Relaxed structures: amorphous Co58Fe25Hf17

A learned potential made each cell by melting and quenching, and DFT then relaxed it at 0 K.

A cell of the glass, with its volume free (Co58Fe25Hf17), relaxed in r2SCAN:
100
Lattice="10.8748 0 0 0 10.8748 0 0 0 10.8748" pbc="T T T"
Co 1.216 2.641 0.108
Co 7.813 7.25 0.065
Hf 0.512 5.237 0.198
Co 3.587 2.315 0.54
Fe 8.736 9.557 0.478
Co 2.125 0.475 0.627
Hf 5.679 8.988 0.627
Co 6.294 1.574 0.68
Co 1.605 7.435 0.765
Hf 5.19 4.24 1.237
Fe 0.58 9.579 1.183
Co 10.02 7.497 1.339
Co 3.234 9.238 1.455
Co 2.541 4.417 1.588
Co 10.383 0.942 1.659
Hf 8.507 5.18 1.671
Co 8.395 2.403 1.753
Co 4.59 0.472 1.867
Co 6.117 6.542 1.875
Co 10.677 3.614 2.222
Fe 7.318 10.625 2.152
Co 7.729 8.07 2.304
Co 1.506 2.078 2.407
Hf 3.527 6.913 2.54
Fe 0.638 6.045 2.677
Co 9.597 9.513 2.847
Co 3.723 2.577 2.864
Co 2.543 10.82 2.876
Fe 1.01 8.331 3.208
Hf 6.258 2.135 3.334
Co 5.264 9.463 3.337
Co 9.618 7.235 3.62
Fe 8.823 0.767 3.668
Co 4.887 5.055 3.828
Co 0.442 10.731 3.821
Fe 8.363 3.499 3.869
Fe 7.339 5.931 3.989
Hf 2.056 4.37 4.25
Co 10.019 5.002 4.187
Co 4.489 0.542 4.337
Fe 2.295 1.528 4.593
Hf 10.654 2.284 4.737
Co 6.883 0.184 4.808
Fe 5.11 7.532 4.778
Hf 7.775 8.808 4.843
Hf 2.829 9.354 4.946
Co 2.781 6.756 5.034
Co 4.166 2.902 5.125
Co 0.499 6.67 5.31
Fe 6.313 3.85 5.415
Fe 10.657 8.952 5.408
Co 8.997 6.731 5.839
Fe 8.152 2.081 6.047
Co 9.452 0.059 6.121
Co 8.445 4.48 6.056
Fe 4.127 5.108 6.107
Co 6.354 6.076 6.137
Co 5.14 9.819 6.096
Co 5.868 1.629 6.218
Co 1.162 0.424 6.266
Fe 10.758 4.369 6.393
Co 3.572 0.96 6.481
Co 2.013 3.004 6.626
Fe 1.893 5.429 7.102
Co 6.492 8.169 7.092
Fe 7.22 10.456 7.221
Co 1.17 7.976 7.305
Co 9.181 8.597 7.293
Fe 4.33 3.123 7.509
Hf 3.833 7.427 7.47
Fe 2.842 9.946 7.473
Co 10.492 6.182 7.805
Hf 10.488 1.82 7.949
Fe 6.726 3.664 7.874
Co 0.466 10.054 8.017
Co 5.185 0.85 8.231
Hf 7.891 6.27 8.236
Co 9.059 3.869 8.277
Co 5.158 5.294 8.305
Fe 7.751 1.661 8.518
Fe 5.135 9.477 8.693
Co 0.592 4.138 8.771
Fe 9.125 10.502 8.835
Hf 2.517 1.425 8.925
Co 1.729 6.638 9.192
Fe 7.549 8.784 9.211
Co 5.636 7.345 9.493
Co 5.262 2.65 9.691
Hf 3.113 4.443 9.663
Hf 10.37 8.054 9.68
Hf 2.54 9.146 9.906
Co 6.794 10.872 9.921
Co 9.204 5.437 10.079
Co 0.141 0.203 10.206
Co 6.494 5.349 10.314
Co 4.361 0.201 10.416
Co 7.532 3.351 10.393
Fe 9.835 3.05 10.554
Co 8.751 1.007 10.752
Co 3.861 6.762 10.791

A cell of the glass, with its volume free (Co58Fe25Hf17), relaxed in r2SCAN:
100
Lattice="10.8745 0 0 0 10.8745 0 0 0 10.8745" pbc="T T T"
Co 0.931 1.658 0.051
Co 4.052 7.269 0.06
Co 6.118 8.797 0.148
Hf 0.386 10.026 0.345
Hf 8.953 1.429 0.44
Fe 3.243 2.214 0.372
Co 4.804 10.832 0.64
Co 9.919 7.878 0.734
Hf 5.883 2.447 1.017
Co 2.934 8.963 0.971
Co 10.577 3.554 1.09
Fe 3.546 4.788 1.079
Co 5.645 6.588 1.524
Co 7.103 10.484 1.514
Co 7.663 8.174 1.8
Co 7.162 4.602 1.858
Hf 9.536 5.691 1.85
Co 1.798 2.932 1.987
Co 1.294 5.225 1.962
Co 9.423 9.966 2.109
Hf 2.69 0.346 2.172
Co 0.901 8.327 2.251
Fe 4.971 8.713 2.335
Co 10.796 1.477 2.394
Co 3.169 6.818 2.445
Co 8.351 1.014 2.941
Fe 8.807 3.235 2.935
Co 5.084 4.726 2.917
Co 7.215 6.452 3.269
Co 4.025 2.322 3.396
Hf 5.705 0.194 3.515
Co 6.395 2.761 3.468
Co 0.077 3.872 3.671
Fe 2.79 8.8 3.729
Co 0.756 6.581 3.76
Hf 9.326 8.005 3.823
Hf 2.648 4.544 4.024
Co 1.573 1.921 4.091
Hf 0.411 10.314 4.086
Co 6.768 8.697 4.395
Co 9.471 5.478 4.58
Co 3.21 0.207 4.743
Hf 4.981 6.667 4.659
Co 8.584 10.393 4.705
Fe 7.236 4.53 4.752
Co 10.113 1.688 4.931
Co 7.71 1.797 5.048
Fe 5.006 3.863 5.253
Co 2.505 7.036 5.292
Fe 4.589 9.274 5.518
Co 5.37 1.525 5.614
Co 3.142 2.5 5.797
Co 0.706 5.469 5.777
Co 7.675 6.625 5.766
Co 0.125 7.921 5.821
Co 0.96 3.23 6.021
Fe 9.366 3.672 6.207
Fe 6.584 10.341 6.168
Co 1.442 0.88 6.271
Fe 8.637 8.756 6.465
Co 10.488 10.281 6.586
Hf 2.131 9.267 6.705
Co 7.07 3.11 6.818
Fe 3.147 4.894 6.786
Co 8.549 0.666 6.857
Co 6.182 8.008 6.899
Fe 9.685 6.286 6.958
Fe 3.903 0.519 7.11
Co 3.959 7.316 7.303
Fe 10.566 1.852 7.51
Fe 4.738 2.872 7.539
Hf 5.849 5.353 7.534
Co 1.561 6.942 7.644
Fe 6.459 1.013 7.919
Hf 0.621 4.778 8.286
Co 8.449 4.663 8.384
Co 7.979 7.022 8.411
Hf 2.215 2.217 8.536
Fe 7.437 9.433 8.481
Co 0.977 10.705 8.598
Co 8.523 2.277 8.681
Hf 10.378 8.292 8.721
Hf 4.746 9.521 8.79
Fe 9.536 0.057 8.965
Co 3.357 6.05 9.168
Fe 6.483 3.134 9.306
Co 2.261 8.613 9.286
Fe 5.858 7.167 9.431
Fe 4.68 1.381 9.506
Fe 4.072 3.892 9.613
Co 10.379 3.058 9.698
Co 9.831 5.824 9.961
Co 6.846 0.336 10.11
Fe 2.776 10.825 10.167
Co 1.644 4.06 10.612
Co 5.866 5.042 10.596
Fe 8.505 9.457 10.703
Co 8.277 4.023 10.816
Co 7.722 6.639 10.865
Hf 1.362 6.795 10.87

A cell of the glass, with its volume free (Co58Fe25Hf17), relaxed in r2SCAN:
100
Lattice="10.8747 0 0 0 10.8747 0 0 0 10.8747" pbc="T T T"
Hf 8.25 0.027 0.054
Co 4.696 0.107 0.264
Fe 3.453 2.567 0.27
Co 10.406 4.081 0.357
Fe 6.938 6.512 0.385
Co 2.289 10.474 0.392
Fe 6.083 8.953 0.621
Hf 0.645 1.759 0.671
Co 2.582 4.673 0.845
Hf 6.167 2.384 0.891
Co 8.844 2.403 0.851
Co 10.78 10.083 0.867
Fe 4.531 6.783 1.21
Co 2.277 7.173 1.335
Fe 0.076 7.83 1.387
Co 8.569 8.7 1.385
Co 5.826 4.929 1.616
Co 4.149 9.244 1.972
Hf 8.377 4.665 2.181
Fe 0.447 5.346 2.156
Co 6.521 10.65 2.234
Co 9.235 0.327 2.409
Co 4.258 3.533 2.409
Fe 1.782 9.31 2.367
Hf 3.418 0.945 2.45
Co 1.896 3.195 2.649
Co 9.292 7.069 2.933
Hf 6.428 7.668 2.938
Co 0.736 0.559 2.991
Co 7.951 2.099 2.964
Fe 2.963 5.541 3.06
Fe 10.464 2.979 3.172
Co 10.366 9.302 3.303
Co 5.56 1.746 3.439
Co 6.399 3.861 3.678
Co 3.755 7.758 3.698
Co 8.14 9.311 3.736
Co 5.099 5.71 3.913
Hf 1.175 7.345 4.116
Fe 5.315 9.879 4.112
Co 2.745 10.214 4.231
Co 10.03 5.257 4.304
Co 7.709 6.079 4.491
Fe 7.35 0.472 4.566
Fe 1.377 4.443 4.567
Fe 9.789 1.187 4.669
Co 8.393 3.462 4.838
Co 4.37 0.888 5.177
Hf 1.66 1.694 5.169
Hf 4.099 3.728 5.266
Fe 0.584 9.938 5.302
Co 6.288 2.369 5.579
Hf 9.389 7.719 5.708
Co 6.88 8.848 5.676
Co 2.945 6.222 5.803
Co 5.35 7.025 5.807
Co 10.579 3.328 5.948
Co 6.468 4.873 5.961
Co 8.867 10.351 6.01
Hf 3.583 9.02 6.101
Co 8.86 5.127 6.41
Fe 0.409 5.77 6.36
Co 8.532 2.077 6.784
Co 1.256 7.946 6.824
Co 10.568 0.891 6.927
Co 2.131 4.026 6.947
Hf 6.305 0.266 7.096
Fe 3.677 1.585 7.269
Co 1.871 10.652 7.403
Fe 4.556 5.626 7.679
Fe 10.53 9.415 7.657
Fe 5.759 8.462 7.769
Co 8.142 8.934 7.77
Hf 6.324 3.427 7.924
Fe 1.124 2.234 8.019
Hf 7.392 6.297 8.157
Co 10.142 7.025 8.204
Co 3.446 7.616 8.166
Co 1.771 5.906 8.261
Co 8.826 0.159 8.374
Hf 10.089 4.376 8.48
Fe 3.904 10.131 8.647
Fe 3.547 3.603 8.85
Co 0.286 0.124 9.414
Fe 5.075 1.523 9.36
Co 7.532 1.885 9.385
Co 6.171 10.142 9.417
Fe 2.586 1.087 9.492
Co 9.893 2.098 9.494
Hf 1.381 8.432 9.645
Co 5.358 7.287 9.705
Co 1.439 3.721 9.792
Co 7.604 8.281 9.858
Co 9.743 9.041 9.895
Co 3.284 6.174 10.045
Fe 5.332 4.839 10.187
Co 7.754 4.202 10.353
Co 0.906 5.979 10.49
Co 3.82 8.693 10.57
Hf 9.399 6.462 10.706

A cell of the glass, with its volume free (Co58Fe25Hf17), relaxed in r2SCAN:
100
Lattice="10.8594 0 0 0 10.8594 0 0 0 10.8594" pbc="T T T"
Co 1.267 4.685 0.075
Co 10.335 6.399 0.1
Fe 10.822 10.539 0.464
Hf 5.77 5.877 0.739
Co 7.452 8.233 0.716
Co 2.697 9.395 0.681
Fe 4.927 8.585 0.793
Co 1.472 2.514 1.099
Hf 4.027 1.146 1.178
Co 3.467 4.025 1.239
Co 8.569 10.497 1.219
Hf 2.44 6.639 1.259
Co 6.588 1.606 1.48
Co 10.368 4.224 1.527
Co 7.444 3.924 1.642
Fe 10.058 8.298 1.603
Hf 9.26 1.998 1.671
Co 1.652 0.398 1.9
Fe 8.366 6.253 1.9
Co 6.214 10.124 1.956
Co 5.267 3.369 2.438
Fe 1.454 8.809 2.564
Co 1.695 4.42 2.722
Fe 10.726 6.187 2.651
Co 6.103 7.625 2.717
Fe 3.885 9.83 2.779
Co 8.18 8.914 2.871
Co 0.554 2.344 3.234
Co 3.06 2.515 3.323
Hf 10.421 10.613 3.293
Co 7.677 0.483 3.368
Co 8.997 4.167 3.432
Co 3.98 5.223 3.442
Fe 3.823 7.605 3.456
Co 5.076 0.981 3.584
Co 7.126 2.652 3.756
Hf 6.693 5.299 4.047
Fe 2.273 0.236 4.137
Co 1.673 6.49 4.058
Co 10.225 8.165 4.144
Co 6.166 9.557 4.168
Co 0.124 4.264 4.572
Co 9.336 6.136 4.728
Co 7.78 7.701 4.7
Co 4.998 3.261 4.826
Fe 1.559 8.682 5.037
Co 8.494 10.029 5.036
Hf 9.265 1.988 5.202
Co 5.523 7.356 5.154
Co 1.04 1.808 5.402
Hf 2.543 4.135 5.546
Co 3.586 1.582 5.611
Hf 4.116 9.587 5.616
Fe 3.232 6.908 5.756
Hf 6.328 0.921 5.857
Fe 10.667 10.276 5.904
Co 8.969 4.444 6.226
Co 5.065 5.332 6.253
Fe 6.847 3.591 6.352
Co 6.917 8.982 6.412
Hf 0.402 6.191 6.505
Co 9.494 8.309 6.523
Co 1.871 10.776 6.693
Co 0.12 3.426 6.95
Hf 7.547 6.46 7.143
Co 8.491 10.856 7.274
Co 4.844 7.742 7.512
Fe 3.941 0.453 7.603
Fe 10.764 1.163 7.585
Co 2.145 2.15 7.652
Co 3.245 5.928 7.818
Fe 8.788 2.627 7.935
Hf 4.552 3.337 7.852
Hf 2.195 8.49 7.859
Co 5.806 10.074 7.983
Co 6.705 1.651 8.322
Fe 1.74 4.303 8.411
Fe 10.541 9.768 8.381
Co 8.028 8.861 8.524
Co 9.8 5.007 8.552
Co 7.263 4.261 8.676
Fe 10.083 7.349 8.671
Co 5.478 5.764 8.88
Co 1.352 6.401 9.351
Co 6.067 7.968 9.495
Hf 1.901 0.362 9.585
Co 9.294 0.632 9.609
Fe 4.687 1.312 9.557
Fe 4.132 9.69 9.615
Hf 10.784 2.785 9.82
Co 8.034 6.641 9.872
Co 3.704 7.381 9.857
Co 3.53 5.064 10.026
Co 2.859 2.814 10.054
Fe 7.677 2.322 10.306
Hf 6.77 10.521 10.273
Fe 0.926 8.47 10.354
Co 9.319 8.918 10.351
Fe 8.702 4.533 10.647
Fe 5.482 3.35 10.669
